Relaxed structures: Fm-3m TiC(100) on F-43m ZnTe(100)

4 cells of TiC(100) on 2 of ZnTe(100), with [01-1] along [001]; the film is strained by −0.5% and −0.5% in the plane and +0.5% along its normal. The learned potential PET-MAD placed the film on the substrate, for up to three pairs of terminations. DFT then relaxed up to 6 Å on each side of the interface, with the rest of the substrate held and the rest of the film rigid, and the same atoms of each slab alone.

The interface (24 C, 12 Te, 24 Ti and 12 Zn atoms), relaxed in r2SCAN+rVV10:
72
Lattice="4.303 4.303 0 -4.303 4.303 0 0 0 43.2" pbc="T T F"
Zn -0.003 0.005 7.005
Te 0.004 6.177 7.049
Te 0.002 2.439 7.053
Zn -2.15 2.154 8.644
Zn -2.147 6.455 8.642
Te -2.165 4.304 10.18
Te 2.165 4.303 10.179
Zn 0 0 11.704
Zn 0 4.303 11.704
Te 0 2.151 13.226
Te 0 6.455 13.226
Zn -2.151 2.151 14.747
Zn 2.151 2.151 14.747
Te -2.151 4.303 16.268
Te 2.151 4.303 16.268
Zn 0 0 17.79
Zn 0 4.303 17.79
Te 0 2.16 19.294
Te 0.001 6.446 19.294
Zn -2.151 2.151 20.815
Zn -2.151 6.454 20.815
Te -2.349 4.303 22.324
Te 2.351 4.302 22.324
Zn 0.001 4.303 23.3
C 0.003 4.304 25.333
C -2.149 2.152 25.386
C -4.3 4.304 25.419
Ti -2.165 4.304 25.401
Ti 2.171 4.304 25.401
C -2.149 6.455 25.386
Ti 0.003 2.123 25.492
Ti 0.003 6.485 25.492
C 0.003 2.155 27.543
C 0.003 6.453 27.543
Ti -2.149 2.152 27.572
Ti -4.3 4.304 27.582
C -2.144 4.304 27.551
Ti 0.003 4.304 27.568
C 2.15 4.304 27.551
Ti -2.149 6.455 27.572
C -2.149 2.152 29.719
Ti 0.003 2.153 29.735
C -4.3 4.304 29.721
Ti -2.147 4.304 29.718
C 0.003 4.304 29.714
Ti 2.153 4.304 29.718
C -2.149 6.455 29.719
Ti 0.003 6.455 29.735
Ti -2.149 2.153 31.887
C 0.003 2.152 31.895
Ti -4.3 4.305 31.887
C -2.148 4.303 31.895
Ti 0.003 4.305 31.887
C 2.155 4.303 31.895
Ti -2.149 6.456 31.887
C 0.003 6.455 31.895
Ti 0.002 2.153 34.037
Ti -2.149 4.304 34.037
Ti 2.154 4.304 34.037
Ti 0.002 6.456 34.037
C -2.15 2.152 34.054
C -4.301 4.303 34.054
C 0.002 4.303 34.054
C -2.149 6.455 34.054
Ti -2.148 2.151 36.131
Ti -4.3 4.303 36.131
Ti 0.003 4.303 36.131
Ti -2.148 6.455 36.131
C 0.003 2.152 36.233
C -2.149 4.304 36.233
C 2.154 4.304 36.233
C 0.003 6.455 36.233

The strained slab of Fm-3m TiC(100) alone (24 C and 24 Ti atoms), relaxed in r2SCAN+rVV10:
48
Lattice="4.303 4.303 0 -4.303 4.303 0 0 0 24" pbc="T T F"
C -2.148 2.152 6.558
C -4.299 4.303 6.558
C 0.004 4.304 6.558
C -2.148 6.455 6.558
Ti 0.004 2.152 6.66
Ti -2.147 4.303 6.66
Ti 2.156 4.303 6.66
Ti 0.004 6.455 6.66
C 0.004 2.152 8.741
C -2.147 4.303 8.741
C 2.156 4.303 8.741
C 0.004 6.455 8.741
Ti -2.147 2.152 8.771
Ti -4.299 4.303 8.771
Ti 0.004 4.303 8.771
Ti -2.147 6.455 8.771
C -2.147 2.152 10.907
Ti 0.004 2.152 10.922
C -4.299 4.303 10.907
Ti -2.147 4.303 10.922
C 0.004 4.303 10.907
Ti 2.156 4.303 10.922
C -2.147 6.455 10.907
Ti 0.004 6.455 10.922
Ti -2.147 2.152 13.081
C 0.005 2.151 13.089
Ti -4.299 4.304 13.081
C -2.147 4.302 13.089
Ti 0.004 4.304 13.081
C 2.156 4.302 13.089
Ti -2.147 6.455 13.081
C 0.005 6.454 13.089
C -2.148 2.151 15.247
Ti 0.004 2.152 15.23
C -4.3 4.303 15.247
Ti -2.148 4.303 15.23
C 0.003 4.303 15.247
Ti 2.155 4.303 15.23
C -2.148 6.454 15.247
Ti 0.004 6.455 15.23
Ti -2.147 2.151 17.325
Ti -4.298 4.302 17.325
Ti 0.004 4.302 17.325
Ti -2.147 6.454 17.325
C 0.004 2.152 17.427
C -2.147 4.303 17.427
C 2.156 4.303 17.427
C 0.004 6.455 17.427

The interface (24 C, 12 Te, 24 Ti and 12 Zn atoms), relaxed in r2SCAN+rVV10:
72
Lattice="4.303 4.303 0 -4.303 4.303 0 0 0 44.8" pbc="T T F"
Te 0.006 6.438 7.129
Zn -1.569 6.461 9.055
Zn 1.576 6.464 9.06
Te 2.153 4.307 10.449
Te -2.152 4.312 10.451
Zn 0 0.021 11.99
Zn 0.001 4.281 11.987
Te 0 2.151 13.501
Te 0 6.455 13.501
Zn -2.151 2.151 15.023
Zn 2.151 2.151 15.023
Te -2.151 4.303 16.544
Te 2.151 4.303 16.544
Zn 0 0 18.065
Zn 0 4.303 18.065
Te 0 2.151 19.587
Te 0 6.455 19.587
Zn -2.112 2.119 21.113
Zn 2.111 2.112 21.118
Te -1.921 4.294 22.644
Te 1.94 4.303 22.655
Zn 0.009 7.913 23.608
Zn 0.047 5.663 24.611
Te 0.049 1.779 24.829
C 0.038 5.727 26.708
C -2.126 3.625 26.843
C 2.2 3.626 26.844
Ti 0.037 7.908 26.847
C 0.036 1.459 26.932
Ti 0.037 3.646 26.945
Ti -2.116 5.767 26.909
Ti 2.191 5.767 26.914
Ti 0.038 1.472 29.024
Ti -2.123 3.619 29.025
C 0.037 3.625 29.01
Ti 2.198 3.618 29.025
C -2.109 5.774 28.989
C 2.184 5.773 28.99
C 0.037 7.909 28.98
Ti 0.037 5.778 29.051
C 0.038 1.468 31.172
C -2.115 3.622 31.171
Ti 0.038 3.623 31.177
C 2.19 3.622 31.171
Ti -2.118 5.771 31.181
C 0.038 5.771 31.161
Ti 2.193 5.771 31.181
Ti 0.037 7.928 31.176
Ti 0.037 1.471 33.337
Ti -2.114 3.622 33.337
C 0.038 3.621 33.345
Ti 2.189 3.622 33.337
C -2.114 5.772 33.345
Ti 0.037 5.774 33.337
C 2.189 5.772 33.345
C 0.038 7.924 33.345
C 0.037 1.469 35.504
C -2.115 3.621 35.504
Ti 0.037 3.622 35.487
C 2.188 3.621 35.504
Ti -2.115 5.773 35.487
C 0.037 5.772 35.504
Ti 2.188 5.773 35.487
Ti 0.037 7.925 35.487
Ti 0.038 1.469 37.581
Ti -2.114 3.621 37.581
Ti 2.189 3.621 37.581
Ti 0.038 5.772 37.581
C 0.038 3.622 37.684
C -2.114 5.773 37.684
C 2.189 5.773 37.684
C 0.038 7.925 37.684
